Relaxed point defects in InSc3O6 (Ia-3)

Each is one defect in a periodic cell, named by the atoms that it adds and removes. Nearby atoms may have rearranged, and its site needn't be the most stable one. Unless it was free, the lattice is the bulk crystal's, which may come from another functional.

One O vacancy (In8O47Sc24), relaxed in r2SCAN:
79
Lattice="0 0 -9.9214 0 9.9214 0 9.9214 0 0" pbc="T T T"
Sc 2.473 4.602 -9.885
Sc 4.952 2.493 -9.613
Sc 0 7.437 -9.591
O 3.522 1.143 -8.937
O 6.474 3.799 -8.878
O 1.501 6.136 -8.881
O 8.419 8.748 -8.897
O 8.876 1.503 -8.754
O 6.012 6.478 -8.769
O 3.913 8.387 -8.786
O 1.099 3.443 -8.71
O 3.826 3.959 -8.46
O 6.143 1.049 -8.439
O 8.757 5.997 -8.429
O 1.175 8.894 -8.435
Sc 4.646 9.858 -7.584
In 7.436 2.49 -7.456
Sc 0.36 4.919 -7.453
Sc 5.293 4.987 -7.466
In 7.456 7.438 -7.452
Sc 9.588 0.019 -7.449
In 2.46 7.463 -7.449
In 2.807 2.464 -7.12
O 8.726 3.926 -6.47
O 3.782 6.054 -6.473
O 6.13 8.883 -6.496
O 1.12 1.009 -6.4
O 5.969 3.453 -6.14
O 1.045 6.49 -6.139
O 8.869 8.431 -6.142
O 3.48 8.87 -6.057
O 8.388 1.186 -6.023
O 1.444 3.831 -5.951
O 6.453 6.146 -6.009
Sc 9.911 2.485 -5.307
Sc 4.955 7.473 -5.315
Sc 7.446 4.642 -4.974
Sc 2.461 5.329 -4.963
Sc 7.433 9.605 -4.983
Sc 2.368 0.293 -4.945
Sc 4.991 2.57 -4.579
Sc 9.897 7.439 -4.64
O 6.455 1.2 -3.932
O 3.457 3.826 -3.914
O 8.411 6.138 -3.926
O 1.479 8.737 -3.916
O 1.012 1.507 -3.766
O 8.86 3.47 -3.792
O 3.908 6.498 -3.8
O 5.998 8.442 -3.809
O 3.787 1.072 -3.598
O 6.123 3.931 -3.463
O 1.161 6.015 -3.461
O 8.735 8.892 -3.474
Sc 0.306 0.008 -2.465
Sc 5.282 0.018 -2.512
In 2.469 2.492 -2.504
In 7.459 2.486 -2.474
Sc 4.605 4.989 -2.476
Sc 9.589 4.957 -2.477
In 2.464 7.438 -2.468
In 7.438 7.453 -2.493
O 8.752 1.048 -1.493
O 1.173 3.921 -1.5
O 6.135 6.008 -1.517
O 3.776 8.902 -1.536
O 6.003 1.51 -1.201
O 3.911 3.455 -1.2
O 8.876 6.468 -1.184
O 1.03 8.428 -1.179
O 1.507 1.181 -1.058
O 6.449 8.764 -1.07
O 8.436 3.79 -1.034
O 3.46 6.135 -1.05
Sc 4.966 7.433 -0.369
Sc 0.042 2.498 -0.287
Sc 7.449 0.338 -0.016
Sc 7.453 5.297 -0.004
Sc 2.474 9.613 -0.02
